Relaxed structures: Pnma La2TiO5(100) on R-3m NaHoS2(10-14)

2 cells of La2TiO5(100) on 3 of NaHoS2(10-14), with [010] along [20-2-1]; the film is strained by +3.7% and +1.7% in the plane and −2.7% along its normal. The learned potential PET-MAD placed the film on the substrate, for up to three pairs of terminations. DFT then relaxed up to 6 Å on each side of the interface, with the rest of the substrate held and the rest of the film rigid, and the same atoms of each slab alone.

The interface (21 Ho, 32 La, 21 Na, 80 O, 42 S and 16 Ti atoms), relaxed in r2SCAN+rVV10:
212
Lattice="0 7.9703 0 -11.7973 0 0 0 0 53.76" pbc="T T F"
S -9.828 6.377 6.945
S -5.896 6.377 6.945
S -1.964 6.377 6.945
Na -11.794 4.295 7.072
Na -7.862 4.295 7.072
Na -3.929 4.295 7.072
Ho -11.796 0.184 7.236
Ho -7.863 0.184 7.236
Ho -3.931 0.184 7.236
S -9.831 2.114 7.152
S -5.898 2.114 7.152
S -1.966 2.114 7.152
S -7.865 0.345 9.881
S -3.932 0.345 9.881
S 0 0.345 9.881
Ho -9.831 2.267 9.883
Ho -5.899 2.267 9.883
Ho -1.966 2.267 9.883
Na -9.832 6.213 9.872
Na -5.9 6.213 9.872
Na -1.968 6.213 9.872
S -7.866 4.143 9.973
S -3.934 4.143 9.973
S -0.001 4.143 9.973
S -9.831 2.31 12.647
S -5.899 2.31 12.647
S -1.966 2.31 12.647
Na -7.865 0.209 12.722
Na -3.932 0.209 12.722
Na 0 0.209 12.722
Ho -7.865 4.194 12.722
Ho -3.932 4.194 12.722
Ho 0 4.194 12.722
S -9.831 6.079 12.797
S -5.899 6.079 12.797
S -1.966 6.079 12.797
S -7.865 4.25 15.446
S -3.932 4.25 15.446
S 0 4.25 15.446
Na -9.831 2.15 15.521
Na -5.899 2.15 15.521
Na -1.966 2.15 15.521
Ho -9.831 6.135 15.521
Ho -5.899 6.135 15.521
Ho -1.966 6.135 15.521
S -7.865 0.049 15.596
S -3.932 0.049 15.596
S 0 0.049 15.596
S -9.831 6.191 18.245
S -5.899 6.191 18.245
S -1.966 6.191 18.245
Ho -7.865 0.105 18.32
Ho -3.932 0.105 18.32
Ho 0 0.105 18.32
Na -7.865 4.09 18.32
Na -3.932 4.09 18.32
Na 0 4.09 18.32
S -9.831 1.989 18.395
S -5.899 1.989 18.395
S -1.966 1.989 18.395
S -3.923 0.171 21.014
S -11.792 0.158 21.072
S -7.874 0.171 21.051
Ho -1.947 2.023 21.138
Ho -5.939 2.051 21.105
S -3.895 3.944 21.068
Na -5.943 6.039 21.088
Na -1.94 6.047 21.112
Ho -9.811 2.073 21.184
S -7.877 3.933 21.194
S -0.019 3.923 21.228
Na -9.806 6.02 21.214
Ho -4.012 4.092 23.628
Na -4.077 7.942 23.736
S -5.808 2.16 23.791
S -9.758 2.114 23.939
S -5.842 5.891 23.876
Na -11.729 7.903 23.867
S -2.115 2.127 23.981
Ho -11.769 3.993 24.009
Ho -7.749 4.06 24.026
Na -7.7 7.957 23.965
S -9.801 5.828 24.386
S -2.101 5.856 24.39
O -0.016 0.143 26.051
O -0.068 3.762 26.064
O -7.461 0.214 26.173
O -7.534 4.037 26.166
La -1.999 0.298 26.805
La -9.838 0.315 27.003
La -2.078 4.292 27.011
La -9.933 4.311 27.188
Ti -6.487 0.162 27.608
Ti -6.486 4.15 27.623
O -4.532 0.289 27.905
O -4.518 4.259 27.856
O -6.366 6.247 28.143
O -6.358 2.329 28.186
O -2.003 2.263 28.165
O -1.993 6.313 28.161
O -10.252 2.277 28.429
O -10.257 6.317 28.414
O -7.964 0.3 28.739
O -7.982 4.291 28.735
O -0.297 4.325 28.746
O -0.324 0.315 28.831
Ti -0.284 2.256 29.067
Ti -0.285 6.324 29.083
La -4.248 2.25 29.428
La -4.26 6.282 29.418
La -8.124 2.287 30.015
La -8.122 6.29 30.014
O -0.612 2.305 30.798
O -3.606 4.284 30.84
O -0.605 6.273 30.815
O -3.613 0.288 30.858
O -6.008 2.286 31.117
O -6.009 6.28 31.105
O -8.797 0.308 31.294
O -8.797 4.293 31.294
La -1.484 0.288 32.058
La -1.484 4.273 32.058
La -5.466 0.304 32.5
La -5.466 4.29 32.5
Ti -9.206 0.38 33.017
Ti -9.206 4.365 33.017
O -11.061 0.309 33.407
O -1.641 2.271 33.423
O -11.061 4.294 33.407
O -1.641 6.256 33.423
O -9.238 2.269 33.491
O -9.238 6.254 33.491
O -7.541 0.281 33.934
O -3.337 0.269 33.867
O -7.541 4.266 33.934
O -3.337 4.254 33.867
O -5.162 2.299 33.954
O -5.162 6.284 33.954
Ti -3.306 2.369 34.34
Ti -3.306 6.355 34.34
La -11.367 2.295 34.858
La -11.367 6.28 34.858
La -7.383 2.285 35.299
La -7.383 6.271 35.299
O -2.893 2.301 36.063
O -2.893 6.286 36.063
O -0.115 0.308 36.267
O -0.115 4.293 36.267
O -9.498 2.294 36.437
O -9.498 6.279 36.437
O -6.726 0.301 36.646
O -6.726 4.286 36.646
La -2.233 0.314 37.408
La -2.233 4.299 37.408
La -10.046 0.297 37.846
La -10.046 4.282 37.846
Ti -6.309 0.251 38.368
Ti -6.309 4.236 38.368
O -4.452 0.293 38.751
O -6.274 2.316 38.84
O -2.073 2.319 38.77
O -4.452 4.278 38.751
O -6.274 6.301 38.84
O -2.073 6.304 38.77
O -0.374 0.329 39.215
O -0.374 4.314 39.215
O -7.973 0.322 39.286
O -10.349 2.29 39.301
O -7.973 4.307 39.286
O -10.349 6.275 39.301
Ti -0.407 2.223 39.687
Ti -0.407 6.208 39.687
La -4.15 2.291 40.206
La -4.15 6.276 40.206
La -8.133 2.304 40.645
La -8.133 6.289 40.645
O -0.82 2.286 41.411
O -0.82 6.271 41.411
O -3.599 0.302 41.617
O -3.599 4.287 41.617
O -6.031 2.292 41.797
O -6.031 6.277 41.797
O -8.994 0.313 41.962
O -8.994 4.298 41.962
La -1.517 0.295 42.795
La -1.517 4.28 42.795
La -5.363 0.298 43.274
La -5.363 4.283 43.274
Ti -9.274 0.367 43.687
Ti -9.274 4.352 43.687
O -9.257 2.277 44.019
O -9.257 6.263 44.019
O -1.511 2.289 44.122
O -1.511 6.275 44.122
O -11.042 0.298 44.414
O -11.042 4.283 44.414
O -3.31 0.295 44.469
O -3.31 4.28 44.469
O -7.609 0.3 44.66
O -7.609 4.285 44.66
O -5.223 2.291 44.754
O -5.223 6.276 44.754
Ti -3.216 2.294 45.097
Ti -3.216 6.279 45.097
La -11.34 2.294 45.644
La -11.34 6.279 45.644
La -7.521 2.296 45.84
La -7.521 6.281 45.84
O -2.702 2.297 46.672
O -2.702 6.282 46.672
O -9.466 2.269 46.795
O -9.466 6.254 46.795

The strained slab of Pnma La2TiO5(100) alone (32 La, 80 O and 16 Ti atoms), relaxed in r2SCAN+rVV10:
128
Lattice="0 7.9703 0 -11.7973 0 0 0 0 34.56" pbc="T T F"
O -0.045 0.072 6.879
O -0.044 4.057 6.879
O -7.529 0.294 7.087
O -7.529 4.279 7.086
La -1.94 0.302 7.837
La -1.94 4.287 7.837
La -9.893 0.301 7.975
La -9.893 4.286 7.975
Ti -6.537 0.296 8.496
Ti -6.537 4.282 8.496
O -4.507 0.302 8.759
O -4.507 4.287 8.759
O -1.952 2.304 9.039
O -1.952 6.29 9.039
O -6.39 2.298 9.055
O -6.39 6.283 9.055
O -10.256 2.303 9.265
O -10.256 6.288 9.265
O -8.03 0.306 9.635
O -8.03 4.292 9.636
O -0.288 0.326 9.68
O -0.288 4.311 9.68
Ti -0.252 2.286 9.977
Ti -0.252 6.271 9.977
La -4.284 2.297 10.277
La -4.284 6.282 10.277
La -8.116 2.303 10.903
La -8.116 6.288 10.903
O -3.596 0.307 11.739
O -0.554 2.299 11.704
O -3.596 4.293 11.739
O -0.554 6.284 11.704
O -6.008 2.301 11.998
O -6.008 6.286 11.998
O -8.801 0.315 12.183
O -8.801 4.3 12.183
La -1.488 0.295 12.947
La -1.488 4.28 12.947
La -5.47 0.311 13.39
La -5.47 4.297 13.39
Ti -9.21 0.386 13.907
Ti -9.21 4.372 13.907
O -11.065 0.315 14.297
O -1.645 2.277 14.313
O -11.065 4.301 14.297
O -1.645 6.263 14.313
O -9.242 2.275 14.381
O -9.242 6.261 14.381
O -7.545 0.287 14.823
O -3.341 0.276 14.756
O -5.166 2.305 14.844
O -7.545 4.272 14.823
O -3.341 4.261 14.756
O -5.166 6.29 14.844
Ti -3.31 2.376 15.229
Ti -3.31 6.361 15.229
La -11.37 2.302 15.747
La -11.37 6.287 15.747
La -7.388 2.292 16.188
La -7.388 6.277 16.188
O -2.897 2.307 16.952
O -2.897 6.293 16.952
O -0.119 0.315 17.156
O -0.119 4.3 17.156
O -9.502 2.301 17.326
O -9.502 6.286 17.326
O -6.73 0.308 17.535
O -6.73 4.293 17.535
La -2.237 0.321 18.297
La -2.237 4.306 18.297
La -10.05 0.304 18.735
La -10.05 4.289 18.735
Ti -6.313 0.258 19.257
Ti -6.313 4.243 19.257
O -4.456 0.299 19.641
O -4.456 4.285 19.641
O -6.278 2.322 19.729
O -2.077 2.326 19.659
O -6.278 6.308 19.729
O -2.077 6.311 19.659
O -0.378 0.336 20.104
O -0.378 4.321 20.104
O -7.977 0.329 20.176
O -10.353 2.296 20.191
O -7.977 4.314 20.176
O -10.353 6.282 20.191
Ti -0.412 2.23 20.576
Ti -0.412 6.215 20.576
La -4.154 2.297 21.095
La -4.154 6.283 21.095
La -8.137 2.311 21.535
La -8.137 6.296 21.535
O -0.824 2.293 22.301
O -0.824 6.278 22.301
O -3.603 0.308 22.507
O -3.603 4.294 22.507
O -6.035 2.299 22.686
O -6.035 6.284 22.686
O -8.998 0.32 22.851
O -8.998 4.305 22.851
La -1.521 0.302 23.684
La -1.521 4.287 23.684
La -5.367 0.305 24.164
La -5.367 4.29 24.164
Ti -9.278 0.374 24.577
Ti -9.278 4.359 24.577
O -9.261 2.284 24.908
O -9.261 6.269 24.908
O -1.515 2.296 25.012
O -1.515 6.282 25.012
O -11.046 0.305 25.303
O -11.046 4.29 25.303
O -3.314 0.302 25.359
O -3.314 4.287 25.359
O -7.613 0.307 25.55
O -7.613 4.292 25.55
O -5.227 2.297 25.644
O -5.227 6.282 25.644
Ti -3.22 2.301 25.987
Ti -3.22 6.286 25.987
La -11.344 2.301 26.534
La -11.344 6.286 26.534
La -7.525 2.303 26.729
La -7.525 6.288 26.729
O -2.706 2.303 27.561
O -2.706 6.289 27.561
O -9.47 2.276 27.684
O -9.47 6.261 27.684
